Relaxed structures: Fm-3m Ag(100) on Fm-3m TaC(100)

5 cells of Ag(100) on 4 of TaC(100), with [031] along [011]; the film is strained by −2.4% and −2.4% in the plane and +3.2% along its normal. The learned potential PET-MAD placed the film on the substrate, for up to three pairs of terminations. DFT then relaxed up to 6 Å on each side of the interface, with the rest of the substrate held and the rest of the film rigid, and the same atoms of each slab alone.

The interface (Ag30C24Ta24), relaxed in r2SCAN+rVV10:
78
Lattice="6.3008 0 0 0 6.3008 0 0 0 38.4" pbc="T T F"
C 0.004 0.003 7.103
C 3.154 0.003 7.103
C 0.004 3.153 7.103
C 3.154 3.153 7.103
Ta 1.579 1.579 7.325
Ta 4.73 1.579 7.325
Ta 1.579 4.73 7.325
Ta 4.73 4.73 7.325
C 1.576 1.576 9.383
C 4.726 1.576 9.383
C 1.576 4.726 9.383
C 4.726 4.726 9.383
Ta 0 0 9.462
Ta 3.151 0 9.462
Ta 0 3.15 9.462
Ta 3.151 3.15 9.462
C 0 0 11.634
C 3.15 0 11.634
Ta 1.575 1.575 11.634
Ta 4.726 1.575 11.634
C 0 3.15 11.634
C 3.15 3.15 11.634
Ta 1.575 4.726 11.634
Ta 4.726 4.726 11.634
C 1.576 1.575 13.847
C 4.725 1.575 13.843
C 1.575 4.725 13.847
C 4.727 4.725 13.843
Ta 3.15 0.004 13.89
Ta 0.002 3.146 13.891
Ta 3.149 3.154 13.89
Ta 0.002 6.296 13.89
C 3.151 0.001 16.117
Ta 1.576 1.572 16.07
Ta 4.728 1.573 16.065
C 0.001 3.148 16.109
C 3.15 3.152 16.109
Ta 1.575 4.729 16.07
Ta 4.725 4.728 16.065
C 0.001 6.3 16.119
Ta 3.162 0.03 18.224
Ta 6.291 3.124 18.211
Ta 3.155 3.177 18.21
Ta 6.296 6.269 18.227
C 1.571 1.577 18.38
C 4.721 1.576 18.364
C 1.581 4.724 18.382
C 4.731 4.723 18.36
Ag 1.013 1.361 20.735
Ag 2.177 5.028 20.747
Ag 4.74 0.055 20.858
Ag 3.532 2.543 20.985
Ag 5.956 3.863 20.972
Ag 2.838 0.649 22.94
Ag 0.346 5.751 22.937
Ag 5.409 1.926 22.981
Ag 1.593 3.199 22.956
Ag 4.083 4.479 22.982
Ag 4.745 0.052 25.07
Ag 0.976 1.315 25.079
Ag 3.49 2.562 25.059
Ag 6.001 3.841 25.06
Ag 2.214 5.086 25.078
Ag 2.856 0.681 27.17
Ag 5.376 1.941 27.17
Ag 1.596 3.201 27.17
Ag 4.116 4.462 27.17
Ag 0.336 5.722 27.17
Ag 4.74 0.046 29.283
Ag 0.96 1.306 29.283
Ag 3.48 2.567 29.283
Ag 6 3.827 29.283
Ag 2.22 5.087 29.283
Ag 2.849 0.677 31.362
Ag 5.369 1.937 31.362
Ag 1.589 3.197 31.362
Ag 4.109 4.457 31.362
Ag 0.329 5.718 31.362

The strained slab of Fm-3m Ag(100) alone (Ag30), relaxed in r2SCAN+rVV10:
30
Lattice="6.3008 0 0 0 6.3008 0 0 0 24" pbc="T T F"
Ag 4.748 0.05 6.755
Ag 0.967 1.31 6.755
Ag 3.487 2.57 6.755
Ag 6.008 3.83 6.755
Ag 2.227 5.09 6.755
Ag 2.859 0.679 8.834
Ag 5.379 1.94 8.834
Ag 1.598 3.2 8.834
Ag 4.119 4.46 8.834
Ag 0.338 5.72 8.834
Ag 4.751 0.05 10.947
Ag 0.971 1.31 10.947
Ag 3.491 2.57 10.947
Ag 6.011 3.83 10.947
Ag 2.231 5.09 10.947
Ag 2.863 0.681 13.053
Ag 5.383 1.941 13.053
Ag 1.603 3.201 13.053
Ag 4.123 4.461 13.053
Ag 0.343 5.721 13.053
Ag 4.747 0.046 15.166
Ag 0.967 1.306 15.166
Ag 3.487 2.567 15.166
Ag 6.008 3.827 15.166
Ag 2.227 5.087 15.166
Ag 2.856 0.677 17.245
Ag 5.376 1.937 17.245
Ag 1.596 3.197 17.245
Ag 4.116 4.457 17.245
Ag 0.336 5.718 17.245
